Relaxed structures: R-3m TlBiTe2(0001) on F-43m GaAs(111)A

6 cells of TlBiTe2(0001) on 8 of GaAs(111)A, with [1-100] along [10-1]; the film is strained by +1.8% and +1.8% in the plane and −2.6% along its normal. The learned potential PET-MAD placed the film on the substrate, for up to three pairs of terminations. DFT then relaxed up to 6 Å on each side of the interface, with the rest of the substrate held and the rest of the film rigid, and the same atoms of each slab alone.

The interface (56 As, 18 Bi, 56 Ga, 36 Te and 18 Tl atoms), relaxed in r2SCAN+rVV10:
184
Lattice="7.9899 0 0 0 13.8389 0 0 0 60.48" pbc="T T F"
Ga 7.988 0.003 7.273
Ga 3.993 6.923 7.273
As 3.997 2.301 8.138
As 0.002 9.221 8.138
As 7.989 2.205 8.563
As 2.09 5.814 8.559
As 5.909 5.815 8.552
As 3.994 9.125 8.563
As 1.914 12.734 8.552
As 6.084 12.733 8.559
Ga 3.997 0.145 9.22
Ga 2.13 3.381 9.215
Ga 5.86 3.386 9.22
Ga 0.002 7.064 9.22
Ga 1.865 10.306 9.22
Ga 6.125 10.3 9.215
Ga 0.009 -0.001 9.781
Ga 4.004 6.918 9.781
As 1.994 3.462 11.746
As 5.996 3.461 11.749
As 0.001 6.913 11.748
As 2.001 10.381 11.749
As 5.989 10.381 11.746
As 3.996 13.832 11.748
As -0.001 -0.001 12.084
As 3.994 6.918 12.084
Ga 1.998 1.153 12.637
Ga 5.992 1.153 12.637
Ga 0 4.613 12.637
Ga 3.995 4.613 12.637
Ga 1.998 8.073 12.637
Ga 5.992 8.073 12.637
Ga 0 11.532 12.637
Ga 3.995 11.532 12.637
As 1.998 1.153 15.084
As 5.992 1.153 15.084
As 0 4.613 15.084
As 3.995 4.613 15.084
As 1.998 8.073 15.084
As 5.992 8.073 15.084
As 0 11.532 15.084
As 3.995 11.532 15.084
Ga 0 2.307 15.899
Ga 3.995 2.307 15.899
Ga 1.998 5.766 15.899
Ga 5.992 5.766 15.899
Ga 0 9.226 15.899
Ga 3.995 9.226 15.899
Ga 1.998 12.686 15.899
Ga 5.992 12.686 15.899
As 0 2.307 18.345
As 3.995 2.307 18.345
As 1.998 5.766 18.345
As 5.992 5.766 18.345
As 0 9.226 18.345
As 3.995 9.226 18.345
As 1.998 12.686 18.345
As 5.992 12.686 18.345
Ga 0 0 19.161
Ga 3.995 0 19.161
Ga 1.998 3.46 19.161
Ga 5.992 3.46 19.161
Ga 0 6.919 19.161
Ga 3.995 6.919 19.161
Ga 1.998 10.379 19.161
Ga 5.992 10.379 19.161
As 0 0 21.607
As 3.995 0 21.607
As 1.998 3.46 21.607
As 5.992 3.46 21.607
As 0 6.919 21.607
As 3.995 6.919 21.607
As 1.998 10.379 21.607
As 5.992 10.379 21.607
Ga 1.998 1.153 22.423
Ga 5.992 1.153 22.423
Ga 0 4.613 22.423
Ga 3.995 4.613 22.423
Ga 1.998 8.073 22.423
Ga 5.992 8.073 22.423
Ga 0 11.532 22.423
Ga 3.995 11.532 22.423
As 6.017 1.126 24.849
As 1.984 1.18 24.844
As 3.995 4.635 24.86
As 7.948 4.616 24.88
As 2.001 8.071 24.873
As 5.992 8.079 24.88
As 0.004 11.539 24.873
As 4.002 11.54 24.88
Ga 4.02 2.305 25.582
Ga 7.975 2.308 25.735
Ga 1.972 5.753 25.682
Ga 0.008 9.229 25.699
Ga 3.994 9.227 25.727
Ga 1.999 12.721 25.684
Ga 5.964 5.793 25.776
Ga 6.007 12.678 25.764
As 4.037 2.298 28.047
As 1.727 12.912 28.133
As 7.942 1.991 28.208
As 2.169 5.82 28.157
As 3.98 9 28.207
As 0.015 9.229 28.217
Ga 1.85 3.452 28.338
Ga 6.15 3.568 28.334
As 5.693 5.918 28.279
As 6.267 12.824 28.261
Ga 4.015 13.669 28.298
Ga 7.945 6.746 28.425
Ga 2.136 10.542 28.368
Ga 5.865 10.467 28.365
Tl 3.055 7.09 30.78
Tl 2.527 2.413 31.049
Tl 2.615 11.493 31.09
Te 3.971 0.063 32.524
Te 0.059 6.999 32.492
Te 4.109 4.653 32.628
Te 7.929 11.618 32.629
Te 7.879 2.381 32.654
Te 4.189 9.354 32.742
Bi 1.357 4.713 34.228
Bi 1.357 9.281 34.246
Bi 1.266 0.087 34.289
Bi 5.413 6.982 34.401
Bi 5.325 2.417 34.499
Bi 5.334 11.605 34.51
Te 6.686 0.109 36.143
Te 2.643 2.394 36.092
Te 6.704 4.678 36.089
Te 2.708 6.99 36.051
Te 6.714 9.297 36.082
Te 2.653 11.613 36.093
Tl 4.019 0.081 38.194
Tl 0.024 2.388 38.194
Tl 4.019 4.694 38.194
Tl 0.024 7 38.194
Tl 4.019 9.307 38.194
Tl 0.024 11.613 38.194
Te 1.355 0.081 40.271
Te 5.35 2.388 40.271
Te 1.355 4.694 40.271
Te 5.35 7 40.271
Te 1.355 9.307 40.271
Te 5.35 11.613 40.271
Bi 6.682 0.081 41.993
Bi 2.687 2.388 41.993
Bi 6.682 4.694 41.993
Bi 2.687 7 41.993
Bi 6.682 9.307 41.993
Bi 2.687 11.613 41.993
Te 4.019 0.081 43.716
Te 0.024 2.388 43.716
Te 4.019 4.694 43.716
Te 0.024 7 43.716
Te 4.019 9.307 43.716
Te 0.024 11.613 43.716
Tl 1.355 0.081 45.792
Tl 5.35 2.388 45.792
Tl 1.355 4.694 45.792
Tl 5.35 7 45.792
Tl 1.355 9.307 45.792
Tl 5.35 11.613 45.792
Te 6.682 0.081 47.868
Te 2.687 2.388 47.868
Te 6.682 4.694 47.868
Te 2.687 7 47.868
Te 6.682 9.307 47.868
Te 2.687 11.613 47.868
Bi 0.046 2.385 49.532
Bi 0.046 6.998 49.532
Bi 0.046 11.611 49.532
Bi 4.049 0.081 49.701
Bi 4.049 4.694 49.701
Bi 4.049 9.307 49.701
Te 1.363 0.08 51.356
Te 5.345 2.389 51.361
Te 1.363 4.693 51.356
Te 5.345 7.002 51.361
Te 1.363 9.306 51.356
Te 5.345 11.615 51.361
Tl 2.709 2.388 53.211
Tl 2.709 7.001 53.211
Tl 2.709 11.614 53.211

The strained slab of R-3m TlBiTe2(0001) alone (18 Bi, 36 Te and 18 Tl atoms), relaxed in r2SCAN+rVV10:
72
Lattice="7.9899 0 0 0 13.8389 0 0 0 35.84" pbc="T T F"
Tl 2.672 2.39 6.688
Tl 2.672 6.999 6.69
Tl 2.673 11.617 6.69
Te 3.998 0.086 8.544
Te 0.038 2.394 8.543
Te 4 4.695 8.542
Te 0.038 7.001 8.543
Te 3.999 9.311 8.543
Te 0.039 11.621 8.544
Bi 1.325 0.085 10.211
Bi 1.326 4.7 10.21
Bi 1.326 9.311 10.211
Bi 5.324 2.39 10.366
Bi 5.322 7.002 10.365
Bi 5.322 11.617 10.367
Te 6.659 0.086 12.024
Te 2.712 2.393 12.037
Te 6.658 4.698 12.023
Te 2.711 7.005 12.039
Te 6.659 9.311 12.023
Te 2.711 11.618 12.04
Tl 4.019 0.081 14.135
Tl 0.024 2.388 14.135
Tl 4.019 4.694 14.135
Tl 0.024 7.001 14.135
Tl 4.019 9.307 14.135
Tl 0.024 11.614 14.135
Te 1.356 0.081 16.211
Te 5.351 2.388 16.211
Te 1.356 4.694 16.211
Te 5.351 7.001 16.211
Te 1.356 9.307 16.211
Te 5.351 11.614 16.211
Bi 6.682 0.081 17.934
Bi 2.688 2.388 17.934
Bi 6.682 4.694 17.934
Bi 2.688 7.001 17.934
Bi 6.682 9.307 17.934
Bi 2.688 11.614 17.934
Te 4.019 0.081 19.657
Te 0.024 2.388 19.657
Te 4.019 4.694 19.657
Te 0.024 7.001 19.657
Te 4.019 9.307 19.657
Te 0.024 11.614 19.657
Tl 1.356 0.081 21.733
Tl 5.351 2.388 21.733
Tl 1.356 4.694 21.733
Tl 5.351 7.001 21.733
Tl 1.356 9.307 21.733
Tl 5.351 11.614 21.733
Te 6.682 0.081 23.809
Te 2.688 2.388 23.809
Te 6.682 4.694 23.809
Te 2.688 7.001 23.809
Te 6.682 9.307 23.809
Te 2.688 11.614 23.809
Bi 0.047 2.386 25.473
Bi 0.047 6.999 25.473
Bi 0.047 11.612 25.473
Bi 4.049 0.082 25.642
Bi 4.049 4.695 25.642
Bi 4.049 9.308 25.642
Te 1.364 0.08 27.297
Te 5.345 2.389 27.301
Te 1.364 4.693 27.297
Te 5.345 7.002 27.301
Te 1.364 9.306 27.297
Te 5.345 11.615 27.301
Tl 2.709 2.389 29.152
Tl 2.709 7.002 29.152
Tl 2.709 11.615 29.152

The interface (56 As, 18 Bi, 56 Ga, 36 Te and 18 Tl atoms), relaxed in r2SCAN+rVV10:
184
Lattice="7.9899 0 0 0 13.8389 0 0 0 60.48" pbc="T T F"
As 4.051 2.331 7.32
As 7.944 2.33 7.322
As 5.997 5.704 7.317
As 3.949 9.249 7.322
As 0.056 9.25 7.32
As 2.002 12.624 7.317
Ga 0.418 0.232 8.418
Ga 3.59 0.231 8.415
Ga 2.004 2.982 8.415
Ga 5.997 3.459 8.397
Ga 4.413 7.151 8.418
Ga 7.585 7.151 8.415
Ga 5.999 9.901 8.415
Ga 2.002 10.379 8.397
As 2 3.481 10.825
As 0.018 6.909 10.828
As 3.98 6.908 10.828
As 5.995 10.4 10.825
As 4.013 13.829 10.828
As 7.974 13.827 10.828
As 5.994 3.458 10.851
As 1.999 10.378 10.851
Ga 5.993 1.17 11.649
Ga 4.011 4.605 11.65
Ga 7.975 4.605 11.649
Ga 1.998 8.089 11.649
Ga 0.016 11.524 11.65
Ga 3.98 11.525 11.649
Ga 1.998 1.155 11.653
Ga 5.993 8.075 11.653
As 1.998 1.153 14.107
As 5.992 1.153 14.107
As 0 4.613 14.107
As 3.995 4.613 14.107
As 1.998 8.073 14.107
As 5.992 8.073 14.107
As 0 11.532 14.107
As 3.995 11.532 14.107
Ga 0 2.307 14.922
Ga 3.995 2.307 14.922
Ga 1.998 5.766 14.922
Ga 5.992 5.766 14.922
Ga 0 9.226 14.922
Ga 3.995 9.226 14.922
Ga 1.998 12.686 14.922
Ga 5.992 12.686 14.922
As 0 2.307 17.368
As 3.995 2.307 17.368
As 1.998 5.766 17.368
As 5.992 5.766 17.368
As 0 9.226 17.368
As 3.995 9.226 17.368
As 1.998 12.686 17.368
As 5.992 12.686 17.368
Ga 0 0 18.184
Ga 3.995 0 18.184
Ga 1.998 3.46 18.184
Ga 5.992 3.46 18.184
Ga 0 6.919 18.184
Ga 3.995 6.919 18.184
Ga 1.998 10.379 18.184
Ga 5.992 10.379 18.184
As 0 0 20.63
As 3.995 0 20.63
As 1.998 3.46 20.63
As 5.992 3.46 20.63
As 0 6.919 20.63
As 3.995 6.919 20.63
As 1.998 10.379 20.63
As 5.992 10.379 20.63
Ga 1.998 1.153 21.446
Ga 5.992 1.153 21.446
Ga 0 4.613 21.446
Ga 3.995 4.613 21.446
Ga 1.998 8.073 21.446
Ga 5.992 8.073 21.446
Ga 0 11.532 21.446
Ga 3.995 11.532 21.446
As 1.998 1.153 23.892
As 5.992 1.153 23.892
As 0 4.613 23.892
As 3.995 4.613 23.892
As 1.998 8.073 23.892
As 5.992 8.073 23.892
As 0 11.532 23.892
As 3.995 11.532 23.892
Ga 7.977 2.314 24.56
Ga 3.978 9.235 24.584
Ga 3.992 2.307 24.721
Ga 5.985 5.769 24.707
Ga 0.001 9.235 24.724
Ga 1.992 12.678 24.725
Ga 2.019 5.762 24.822
Ga 6.019 12.664 24.859
As 7.96 2.305 26.936
As 3.891 9.297 26.937
As 3.901 2.235 27.208
As 5.944 5.831 27.217
As 7.916 9.242 27.201
As 1.983 12.742 27.17
As 2.18 5.655 27.424
As 6.172 12.55 27.431
Ga 5.95 3.438 27.455
Ga 0.121 6.872 27.55
Ga 1.957 10.426 27.914
Ga 4.116 13.705 27.923
Ga 0.116 0.195 28.205
Ga 4.099 7.235 28.217
Ga 5.8 10.106 28.244
Ga 1.823 3.193 28.282
As 0.847 1.628 30.126
As 5.117 8.513 30.127
Tl 2.686 9.885 30.435
Tl 3.333 0.353 30.457
Tl 2.906 4.553 30.82
Te 0.459 9.108 32.362
Te 0.19 4.571 32.513
Te 4.074 11.664 32.47
Te 4.256 2.214 32.598
Te 0.106 13.671 32.604
Te 4.189 6.77 32.653
Bi 1.517 6.795 34.142
Bi 1.499 2.167 34.223
Bi 1.498 11.466 34.182
Bi 5.38 9.221 34.316
Bi 5.508 4.663 34.405
Bi 5.581 13.811 34.411
Te 6.883 2.21 36.047
Te 2.837 4.471 36.037
Te 6.803 6.941 35.971
Te 2.921 9.155 36
Te 6.814 11.383 36.011
Te 2.806 13.763 36.038
Tl 4.183 2.219 38.111
Tl 0.188 4.525 38.111
Tl 4.183 6.832 38.111
Tl 0.188 9.138 38.111
Tl 4.183 11.444 38.111
Tl 0.188 13.751 38.111
Te 1.52 2.219 40.187
Te 5.514 4.525 40.187
Te 1.52 6.832 40.187
Te 5.514 9.138 40.187
Te 1.52 11.444 40.187
Te 5.514 13.751 40.187
Bi 6.846 2.219 41.91
Bi 2.851 4.525 41.91
Bi 6.846 6.832 41.91
Bi 2.851 9.138 41.91
Bi 6.846 11.444 41.91
Bi 2.851 13.751 41.91
Te 4.183 2.219 43.633
Te 0.188 4.525 43.633
Te 4.183 6.832 43.633
Te 0.188 9.138 43.633
Te 4.183 11.444 43.633
Te 0.188 13.751 43.633
Tl 1.52 2.219 45.709
Tl 5.514 4.525 45.709
Tl 1.52 6.832 45.709
Tl 5.514 9.138 45.709
Tl 1.52 11.444 45.709
Tl 5.514 13.751 45.709
Te 6.846 2.219 47.785
Te 2.851 4.525 47.785
Te 6.846 6.832 47.785
Te 2.851 9.138 47.785
Te 6.846 11.444 47.785
Te 2.851 13.751 47.785
Bi 0.21 4.523 49.449
Bi 0.21 9.136 49.449
Bi 0.21 13.749 49.449
Bi 4.213 2.219 49.618
Bi 4.213 6.832 49.618
Bi 4.213 11.445 49.618
Te 1.528 2.217 51.273
Te 5.509 4.526 51.278
Te 1.528 6.83 51.273
Te 5.509 9.139 51.278
Te 1.528 11.443 51.273
Te 5.509 13.752 51.278
Tl 2.873 4.526 53.128
Tl 2.873 9.139 53.128
Tl 2.873 13.752 53.128
